Relaxed point defects in In2TeZnAs2 (P3m1)

Each is one defect in a periodic cell, named by the atoms that it adds and removes. Nearby atoms may have rearranged, and its site needn't be the most stable one. Unless it was free, the lattice is the bulk crystal's, which may come from another functional.

In in place of one As atom (As17In19Te9Zn9, charge -1, atomic moments summing to 0.6 μB), loosely relaxed in r2SCAN+rVV10:
54
Lattice="-12.9044 0 0 -6.4522 -11.1755 0 -6.4522 3.7252 10.5492" pbc="T T T"
In -10.736 -11.149 0.04
In -15.04 -3.807 0.082
In -6.454 -3.821 0.062
Te -12.873 -7.433 2.745
Te -8.632 -7.432 2.748
Te -10.751 -3.765 2.738
Te -17.204 -7.446 2.78
Te -12.914 -0.008 2.766
Te -8.591 -0.01 2.77
Te -15.028 -3.741 2.898
Te -6.478 -3.743 2.885
Te -4.3 0.06 2.883
Zn -10.752 -1.292 3.642
Zn -19.395 -8.681 3.661
Zn -15.012 -8.682 3.662
Zn -10.752 -8.654 3.801
Zn -17.208 -4.988 3.77
Zn -12.87 -4.994 3.788
Zn -8.628 -4.992 3.791
Zn -15.061 -1.23 3.761
Zn -6.443 -1.235 3.757
As -19.371 -8.684 6.05
As -10.754 -1.274 6.027
As -15.045 -8.685 6.051
As -10.754 -8.664 6.205
As -17.205 -4.985 6.17
As -12.898 -4.974 6.187
As -8.608 -4.975 6.192
As -15.046 -1.232 6.164
As -6.461 -1.234 6.161
In -10.757 1.217 6.89
In -19.355 -6.243 7.015
In -15.054 -6.242 7.011
In -17.205 -2.488 6.973
In -12.88 -2.472 6.992
In -8.628 -2.471 6.992
In -15.033 1.259 7
In -6.477 1.258 6.993
In -10.755 -6.192 7.068
As -17.209 -2.479 9.616
In -10.757 1.269 9.583
As -23.652 -6.217 9.713
As -19.343 -6.188 9.669
As -15.056 -6.178 9.665
As -21.508 -2.505 9.653
As -12.913 -2.519 9.651
As -19.385 1.239 9.663
As -15.026 1.232 9.668
In -21.477 -7.448 10.495
In -12.927 -7.442 10.491
In -19.354 -3.728 10.458
In -15.065 -3.726 10.463
In -10.756 -3.725 10.505
In -17.207 -0.008 10.458

In in place of one Zn atom (As18In19Te9Zn8, charge +1), relaxed in r2SCAN+rVV10:
54
Lattice="-12.9044 0 0 -6.4522 -11.1755 0 -6.4522 3.7252 10.5492" pbc="T T T"
Te -17.116 -7.391 2.739
Te -8.687 -7.399 2.738
Te -12.904 -0.123 2.74
Te -12.9 -7.443 2.8
Te -15.051 -3.735 2.795
Te -10.754 -3.735 2.797
Te -6.452 -3.711 2.783
Te -8.599 0.001 2.786
Te -4.306 -0.003 2.786
Zn -15.013 -8.718 3.747
Zn -10.79 -8.725 3.749
Zn -8.589 -4.929 3.747
Zn -15.104 -1.275 3.75
Zn -10.704 -1.273 3.75
Zn -6.454 -1.242 3.74
In -19.351 -8.71 3.786
Zn -12.902 -4.971 3.752
Zn -17.216 -4.92 3.751
As -15.049 -8.685 6.144
As -10.756 -8.685 6.146
As -17.201 -4.961 6.148
As -8.606 -4.962 6.146
As -15.056 -1.248 6.147
As -10.752 -1.247 6.147
As -6.452 -1.238 6.139
As -12.903 -4.964 6.151
As -19.356 -8.69 6.354
In -15.052 -6.206 6.994
In -10.754 -6.205 6.994
In -19.356 -6.137 7.043
In -17.215 -2.478 6.999
In -12.904 -2.485 6.992
In -8.594 -2.479 6.997
In -15.115 1.204 7.043
In -10.691 1.206 7.042
In -6.451 1.236 6.995
As -23.649 -6.213 9.649
As -15.062 -6.213 9.648
As -12.903 -2.469 9.645
As -19.356 -6.197 9.688
As -21.497 -2.477 9.652
As -17.215 -2.477 9.654
As -19.355 1.225 9.651
As -15.063 1.239 9.687
As -10.744 1.24 9.687
In -12.904 -7.457 10.435
In -15.053 -3.724 10.435
In -10.754 -3.724 10.435
In -21.505 -7.451 10.507
In -17.206 -7.449 10.507
In -19.356 -3.718 10.521
In -17.209 -0.005 10.52
In -12.903 0.003 10.504
In -8.598 -0.005 10.517

Te in place of one As atom (As47In48Te25Zn24, charge +1), relaxed in r2SCAN+rVV10:
144
Lattice="6.4522 -11.1755 10.5492 -12.9044 0 10.5492 -8.6029 -14.9007 0" pbc="T T T"
Te -8.605 -14.932 2.772
Te -6.426 -11.161 2.773
Te -4.302 -7.448 2.793
Te -2.153 -3.729 2.796
Zn -8.605 -12.418 3.527
Zn -6.437 -16.151 3.723
Zn -10.772 -16.147 3.73
Zn -4.291 -12.433 3.73
Zn -6.458 -8.677 3.729
Zn -2.155 -8.691 3.737
Zn -4.308 -4.967 3.736
Zn -0.002 -4.966 3.741
As -4.298 -19.885 6.147
As -10.761 -16.193 6.143
As -6.441 -16.194 6.137
As -12.953 -12.401 6.14
As -4.251 -12.402 6.143
As 0.019 -12.41 6.146
As -10.792 -8.656 6.141
As -6.412 -8.656 6.142
As -2.145 -8.691 6.146
As -8.603 -4.962 6.149
As -4.288 -4.972 6.144
As 0.002 -4.975 6.15
As -6.453 -1.241 6.148
As -2.15 -16.143 6.155
Te -8.602 -12.42 6.171
As 2.15 -8.694 6.152
In -8.599 -17.41 7.027
In -4.278 -17.416 7.006
In -15.093 -13.664 7.005
In -2.109 -13.665 7.009
In -12.921 -9.924 7.026
In -4.281 -9.925 7.027
In 0.004 -9.934 7.005
In -10.768 -6.171 7.007
In -6.442 -6.174 7.011
In -2.145 -6.214 7.01
In 2.154 -6.216 7.003
In -8.604 -2.481 7.005
In -4.323 -2.507 7.01
In -10.964 -13.782 7.093
In -6.238 -13.784 7.094
In -8.601 -9.691 7.091
As -6.459 -21.108 9.663
As -2.152 -21.104 9.663
As -12.902 -17.385 9.671
As -8.604 -17.398 9.678
As -4.304 -17.381 9.667
As 0.003 -17.38 9.664
As -19.354 -13.661 9.663
As -15.053 -13.657 9.667
As -10.762 -13.664 9.718
As -6.443 -13.665 9.718
As -2.149 -13.656 9.669
As 2.15 -13.66 9.663
As -17.201 -9.927 9.662
As -12.915 -9.924 9.679
As -8.603 -9.922 9.718
As -4.29 -9.927 9.678
As 0 -9.932 9.666
As 4.298 -9.938 9.661
As -15.058 -6.206 9.669
As -10.755 -6.209 9.668
As -6.45 -6.208 9.671
As -2.149 -6.21 9.671
As -12.906 -2.495 9.66
As -8.602 -2.484 9.666
In -4.305 -22.352 10.477
In -10.76 -18.635 10.522
In -6.443 -18.634 10.515
In -2.146 -18.622 10.496
In -17.204 -14.904 10.5
In -12.927 -14.916 10.541
In -8.602 -14.928 10.524
In -4.275 -14.913 10.541
In 0.004 -14.902 10.507
In -15.064 -11.179 10.513
In -10.774 -11.163 10.525
In -6.429 -11.163 10.526
In -2.138 -11.179 10.517
In 2.149 -11.18 10.498
In 0.001 -7.454 10.511
In -12.908 -7.438 10.518
In -8.602 -7.422 10.54
In -4.298 -7.442 10.521
In -10.752 -3.724 10.505
In -6.453 -3.724 10.511
Te -8.607 -22.347 13.343
Te -4.329 -22.335 13.323
Te -15.05 -18.627 13.341
Te -10.756 -18.632 13.35
Te -6.456 -18.622 13.347
Te -2.151 -18.62 13.338
Te -17.197 -14.907 13.343
Te -8.608 -14.902 13.349
Te -0.002 -14.896 13.34
Te -15.055 -11.172 13.345
Te -10.754 -11.171 13.349
Te -2.154 -11.172 13.346
Te 2.145 -11.177 13.341
Te -4.305 -7.451 13.347
Te -12.908 -7.446 13.348
Te -10.755 -3.73 13.34
Te -12.905 -14.903 13.361
Te -4.298 -14.894 13.361
Te -6.462 -11.174 13.351
Te -8.606 -7.445 13.36
Zn -10.757 -23.591 14.286
Zn -6.467 -23.605 14.277
Zn -17.203 -19.863 14.288
Zn -12.907 -19.873 14.293
Zn -8.604 -19.869 14.292
Zn -4.296 -19.851 14.277
Zn -15.049 -16.153 14.297
Zn -10.753 -16.15 14.293
Zn -6.454 -16.139 14.287
Zn -2.148 -16.138 14.29
Zn -12.904 -12.416 14.288
Zn -8.61 -12.421 14.292
Zn -4.305 -12.409 14.293
Zn -0.008 -12.418 14.289
Zn -10.759 -8.689 14.293
Zn -6.453 -8.691 14.292
As -10.77 -23.585 16.694
As -12.904 -19.863 16.701
As -8.608 -19.863 16.701
As -10.753 -16.142 16.701
As -6.468 -16.131 16.695
As -8.603 -12.414 16.7
As -4.301 -12.416 16.701
As -6.453 -8.692 16.7
In -15.047 -21.114 17.549
In -6.452 -13.654 17.549
In -8.601 -9.934 17.547
In -4.306 -9.936 17.549
In -10.756 -21.108 17.55
In -12.9 -17.384 17.553
In -8.606 -17.383 17.556
In -10.745 -13.663 17.552
In -12.899 -22.349 21.026
In -6.452 -11.185 21.024
In -10.754 -18.623 21.057
In -8.606 -14.901 21.057

Zn in place of one In atom (As48In47Te24Zn25, charge -1), relaxed in r2SCAN+rVV10:
144
Lattice="6.4522 -11.1755 10.5492 -12.9044 0 10.5492 -8.6029 -14.9007 0" pbc="T T T"
Te -8.602 -14.901 2.667
Te -6.459 -11.181 2.78
Te -4.306 -7.452 2.794
Te -2.155 -3.722 2.78
Zn -10.705 -16.118 3.695
Zn -6.501 -16.115 3.701
Zn -8.599 -12.481 3.705
Zn -4.313 -12.42 3.733
Zn -6.456 -8.705 3.733
Zn -2.151 -8.692 3.738
Zn -4.297 -4.964 3.735
Zn -0.002 -4.953 3.732
As -4.301 -19.872 6.148
As -10.749 -16.139 6.115
As -6.455 -16.141 6.119
As -2.152 -16.143 6.149
As -12.906 -12.418 6.147
As -8.604 -12.421 6.122
As -4.303 -12.421 6.147
As -10.756 -8.688 6.149
As -6.452 -8.691 6.146
As -2.148 -8.693 6.15
As -4.301 -4.966 6.148
As 0.004 -4.964 6.146
As -6.456 -1.24 6.15
As 0.006 -12.416 6.153
As 2.171 -8.702 6.167
As -8.607 -4.962 6.152
In -8.603 -17.377 6.989
In -4.311 -17.386 6.989
In -15.06 -13.656 7.006
In -10.749 -13.664 6.99
In -6.459 -13.666 6.991
In -2.148 -13.659 7.003
In -12.905 -9.936 7.002
In -8.604 -9.944 6.987
In -4.3 -9.938 6.999
In 0.009 -9.931 7.009
In -10.76 -6.205 7.008
In -6.454 -6.208 7
In -2.145 -6.208 6.999
In 2.151 -6.214 7.008
In -8.611 -2.477 7.014
In -4.293 -2.476 6.986
As -6.432 -21.125 9.675
As -2.152 -21.129 9.675
As -12.905 -17.384 9.656
As -8.596 -17.389 9.659
As -4.299 -17.386 9.658
As -0.003 -17.384 9.669
As -19.499 -13.736 9.72
As -15.082 -13.668 9.671
As -10.76 -13.661 9.66
As -6.454 -13.659 9.66
As -2.146 -13.662 9.669
As 2.165 -13.649 9.676
As 4.444 -10.012 9.722
As -17.225 -9.942 9.674
As -12.908 -9.928 9.668
As -8.605 -9.928 9.657
As -4.295 -9.938 9.666
As 0.025 -9.943 9.673
As -15.055 -6.185 9.675
As -10.76 -6.179 9.672
As -6.452 -6.206 9.666
As -2.15 -6.21 9.667
As -8.616 -2.474 9.674
As -12.903 -2.319 9.719
In -4.29 -22.426 10.49
In -10.752 -18.624 10.504
In -6.444 -18.638 10.507
In -2.15 -18.648 10.497
In -17.278 -14.875 10.485
In -12.919 -14.9 10.502
In -8.604 -14.905 10.505
In -4.301 -14.904 10.505
In 0.019 -14.897 10.503
In -15.062 -11.179 10.497
In -10.755 -11.175 10.504
In -6.453 -11.175 10.507
In -2.135 -11.177 10.508
In 2.223 -11.149 10.486
In -4.302 -7.453 10.509
In 0.008 -7.455 10.504
In -12.904 -7.439 10.505
In -8.613 -7.439 10.504
In -10.81 -3.675 10.485
In -6.464 -3.716 10.498
Te -8.605 -22.35 13.344
Te -4.297 -22.354 13.335
Te -15.056 -18.623 13.339
Te -10.76 -18.626 13.343
Te -6.452 -18.62 13.346
Te -2.153 -18.625 13.337
Te -17.214 -14.898 13.33
Te -12.908 -14.899 13.342
Te -8.602 -14.902 13.342
Te -4.3 -14.893 13.341
Te -0.003 -14.898 13.342
Te -15.059 -11.175 13.338
Te -10.749 -11.176 13.342
Te -6.456 -11.177 13.343
Te -2.152 -11.177 13.343
Te 2.157 -11.176 13.33
Te -4.306 -7.457 13.345
Te -12.896 -7.448 13.349
Te -8.599 -7.447 13.341
Te -10.757 -3.717 13.33
Zn -10.755 -23.598 14.301
Zn -6.446 -23.598 14.282
Zn -17.219 -19.859 14.285
Zn -12.912 -19.873 14.294
Zn -8.605 -19.866 14.293
Zn -4.302 -19.878 14.286
Zn -15.07 -16.136 14.286
Zn -10.755 -16.14 14.294
Zn -6.447 -16.137 14.302
Zn -2.153 -16.145 14.29
Zn -12.906 -12.414 14.291
Zn -8.602 -12.421 14.304
Zn -4.305 -12.413 14.304
Zn 0.009 -12.41 14.288
Zn -10.744 -8.695 14.304
Zn -6.457 -8.697 14.306
As -10.774 -23.604 16.712
As -12.907 -19.872 16.705
As -8.606 -19.863 16.704
As -10.752 -16.137 16.705
As -6.451 -16.117 16.714
As -8.591 -12.41 16.712
As -4.309 -12.41 16.711
As -6.453 -8.703 16.713
In -12.917 -24.842 17.627
In -15.057 -21.124 17.565
In -10.753 -21.118 17.559
In -12.902 -17.387 17.553
In -8.594 -17.379 17.56
In -10.738 -13.652 17.566
In -6.449 -13.642 17.627
In -8.589 -9.942 17.629
In -12.914 -22.423 21.034
In -8.543 -14.853 21.033
In -10.75 -18.627 21.052
Zn -6.451 -11.174 21.085

As in place of one Te atom (As49In48Te23Zn24, charge -1), relaxed in r2SCAN+rVV10:
144
Lattice="6.4522 -11.1755 10.5492 -12.9044 0 10.5492 -8.6029 -14.9007 0" pbc="T T T"
In -8.601 -14.9 0.234
As -8.603 -14.902 2.822
Te -6.485 -11.2 2.802
Te -4.31 -7.444 2.796
Te -2.148 -3.681 2.799
Zn -10.567 -16.026 3.66
Zn -6.644 -16.034 3.66
Zn -8.598 -12.646 3.675
Zn -4.32 -12.422 3.727
Zn -6.456 -8.716 3.733
Zn -2.156 -8.689 3.736
Zn -4.284 -4.951 3.733
Zn -0.005 -4.939 3.729
As -4.3 -19.865 6.145
As -10.746 -16.135 6.094
As -6.459 -16.136 6.092
As -2.155 -16.143 6.146
As -12.895 -12.423 6.142
As -8.602 -12.424 6.102
As -4.311 -12.422 6.144
As -10.751 -8.691 6.147
As -6.453 -8.692 6.145
As -2.151 -8.689 6.148
As -4.3 -4.96 6.145
As 0.001 -4.952 6.145
As -6.452 -1.241 6.149
As 0 -12.417 6.151
As 2.164 -8.694 6.162
As -8.602 -4.964 6.152
In -8.602 -17.357 6.983
In -4.325 -17.374 6.979
In -15.047 -13.657 7
In -10.732 -13.672 6.986
In -6.472 -13.673 6.986
In -2.158 -13.658 6.997
In -8.601 -9.958 6.979
In -12.899 -9.944 6.997
In -4.302 -9.941 6.994
In 0.003 -9.931 7.003
In -10.753 -6.211 7.005
In -6.446 -6.21 6.998
In -2.144 -6.201 6.994
In 2.147 -6.203 6.999
In -8.6 -2.481 7.015
In -4.277 -2.468 6.978
As -6.443 -21.112 9.665
As -2.15 -21.123 9.678
As -12.905 -17.38 9.65
As -8.601 -17.384 9.654
As -4.301 -17.385 9.651
As -0.001 -17.384 9.669
As -19.405 -13.685 9.697
As -15.062 -13.662 9.665
As -10.753 -13.659 9.657
As -6.451 -13.66 9.656
As -2.147 -13.659 9.664
As 2.161 -13.651 9.678
As 4.35 -9.96 9.698
As -17.214 -9.937 9.669
As -12.904 -9.931 9.665
As -8.602 -9.934 9.652
As -4.301 -9.935 9.663
As 0.008 -9.935 9.668
As -15.055 -6.199 9.671
As -10.754 -6.197 9.668
As -6.455 -6.203 9.665
As -2.149 -6.206 9.662
As -8.614 -2.475 9.676
As -12.905 -2.426 9.698
In -4.304 -22.379 10.524
In -10.754 -18.621 10.502
In -6.45 -18.628 10.503
In -2.152 -18.639 10.501
In -17.227 -14.884 10.52
In -12.906 -14.899 10.502
In -8.602 -14.903 10.504
In -4.3 -14.905 10.502
In 0.012 -14.897 10.506
In -15.056 -11.178 10.504
In -10.751 -11.177 10.502
In -6.454 -11.179 10.505
In -2.145 -11.175 10.506
In 2.175 -11.158 10.521
In -8.606 -7.451 10.503
In -12.902 -7.446 10.509
In -4.302 -7.449 10.502
In 0.005 -7.449 10.505
In -10.779 -3.712 10.521
In -6.459 -3.715 10.501
Te -8.601 -22.351 13.344
Te -15.06 -18.62 13.341
Te -10.76 -18.625 13.344
Te -6.444 -18.627 13.344
Te -2.151 -18.629 13.341
Te -17.246 -14.904 13.345
Te -12.917 -14.9 13.342
Te -8.604 -14.905 13.344
Te -4.3 -14.898 13.34
Te 0 -14.897 13.344
Te -15.062 -11.174 13.342
Te -10.753 -11.169 13.342
Te -6.453 -11.175 13.343
Te -2.142 -11.175 13.343
Te 2.185 -11.185 13.348
Te -4.305 -7.453 13.34
Te -12.906 -7.437 13.349
Te -8.606 -7.44 13.342
Te -10.764 -3.687 13.345
Te -4.269 -22.379 13.35
Zn -10.754 -23.593 14.295
Zn -6.438 -23.6 14.275
Zn -12.915 -19.869 14.29
Zn -8.603 -19.867 14.289
Zn -4.295 -19.895 14.284
Zn -17.229 -19.848 14.281
Zn -15.087 -16.131 14.282
Zn -10.762 -16.14 14.293
Zn -6.449 -16.144 14.297
Zn -2.149 -16.147 14.29
Zn -12.909 -12.414 14.288
Zn -8.605 -12.42 14.294
Zn -4.297 -12.415 14.293
Zn 0.024 -12.408 14.287
Zn -10.756 -8.685 14.298
Zn -6.459 -8.69 14.294
As -10.763 -23.601 16.708
As -12.907 -19.869 16.702
As -8.601 -19.868 16.7
As -10.752 -16.139 16.705
As -6.45 -16.126 16.71
As -8.6 -12.413 16.704
As -4.301 -12.416 16.703
As -6.45 -8.692 16.704
In -15.059 -21.111 17.566
In -10.753 -21.114 17.555
In -12.907 -17.383 17.553
In -8.597 -17.384 17.557
In -10.75 -13.655 17.566
In -6.45 -13.645 17.59
In -8.589 -9.939 17.591
In -4.31 -9.941 17.589
In -12.9 -22.38 21.074
In -10.75 -18.628 21.058
In -8.576 -14.889 21.072
